Relaxed surfaces of TiRhNi2 (P4/mmm)

Miller indices refer to the conventional cell with roughly a = 3.6 Å, c = 3.7 Å. A slab's termination, or an adsorbate's site, needn't be the most stable one. Unless it was free, the lattice is the bulk crystal's, which may come from another functional.

A (111) slab (10 Ni, 5 Rh and 5 Ti atoms, net moment 4.6 μB), relaxed in r2SCAN:
20
Lattice="5.1129 0 0 2.5565 4.5582 0 0 0 23.1662" pbc="T T F"
Rh 2.556 0.005 7.369
Ti 5.113 0.025 7.416
Ni 3.858 2.276 7.413
Ni 6.368 2.276 7.413
Ti 5.113 3.137 9.42
Ni 1.273 0.845 9.471
Ni 3.84 0.845 9.471
Rh 2.556 3.138 9.467
Ti 2.556 1.691 11.583
Rh 5.113 1.691 11.583
Ni 3.835 3.97 11.583
Ni 6.391 3.97 11.583
Rh 2.556 0.243 13.699
Ti 5.113 0.245 13.747
Ni 3.84 2.536 13.695
Ni 6.386 2.536 13.695
Ni 1.255 1.105 15.753
Ni 3.858 1.105 15.753
Rh 2.556 3.376 15.797
Ti 5.113 3.356 15.75

A (001) slab (6 Ni, 3 Rh and 3 Ti atoms, net moment 1.9 μB), relaxed in r2SCAN with the first 4 atoms held:
12
Lattice="3.6154 0 0 0 3.6154 0 0 0 24.1345" pbc="T T F"
Ni 1.808 0 11.124
Ni 0 1.808 11.124
Ti 0 0 13.011
Rh 1.808 1.808 13.011
Ni 1.808 0 7.439
Ni 0 1.808 7.439
Ti 0 0 9.217
Rh 1.808 1.808 9.222
Ni 1.808 0 14.895
Ni 0 1.808 14.895
Ti 0 0 16.636
Rh 1.808 1.808 16.774

A (110) slab (8 Ni, 4 Rh and 4 Ti atoms, net moment 2.8 μB), relaxed in r2SCAN with the first 8 atoms held:
16
Lattice="3.7738 0 0 0 5.1129 0 0 0 23.6477" pbc="T T F"
Rh 0 0 9.906
Ti 0 2.556 9.906
Ni 1.887 1.278 11.185
Ni 1.887 3.835 11.185
Ti 0 0 12.463
Rh 0 2.556 12.463
Ni 1.887 1.278 13.741
Ni 1.887 3.835 13.741
Ti 0 0 7.507
Rh 0 2.556 7.454
Ni 1.887 1.265 8.573
Ni 1.887 3.848 8.573
Ti 0 2.556 14.983
Rh 0 0 15.055
Ni 1.887 1.32 16.155
Ni 1.887 3.793 16.155

A (101) slab (16 Ni, 8 Rh and 8 Ti atoms, net moment 5.2 μB), relaxed in r2SCAN:
32
Lattice="5.2262 0 0 0 7.2308 0 0 0 25.1427" pbc="T T F"
Ni 1.345 5.423 7.534
Rh 3.959 5.423 7.474
Ni 0.104 0.002 8.75
Ni 0.104 3.614 8.75
Ti 2.772 3.666 8.726
Ti 2.772 7.18 8.726
Rh 1.487 1.808 9.877
Ni 4.083 1.808 9.915
Rh 1.491 5.423 9.992
Ni 4.09 5.423 9.987
Ti 0.225 0.042 11.274
Ni 2.835 0.019 11.26
Ti 0.225 3.574 11.274
Ni 2.835 3.597 11.26
Ni 1.599 1.808 12.565
Rh 4.193 1.808 12.588
Ni 1.574 5.423 12.577
Rh 4.206 5.423 12.554
Ni 0.338 3.634 13.882
Ti 2.948 3.657 13.869
Ni 0.338 7.212 13.882
Ti 2.948 7.189 13.869
Rh 1.682 1.808 15.15
Ni 4.309 1.808 15.155
Ni 4.316 5.423 15.228
Rh 1.686 5.423 15.265
Ti 0.401 0.051 16.417
Ti 0.401 3.565 16.417
Ni 3.069 3.617 16.393
Ni 3.069 7.229 16.393
Ni 1.828 1.808 17.609
Rh 4.44 1.808 17.669
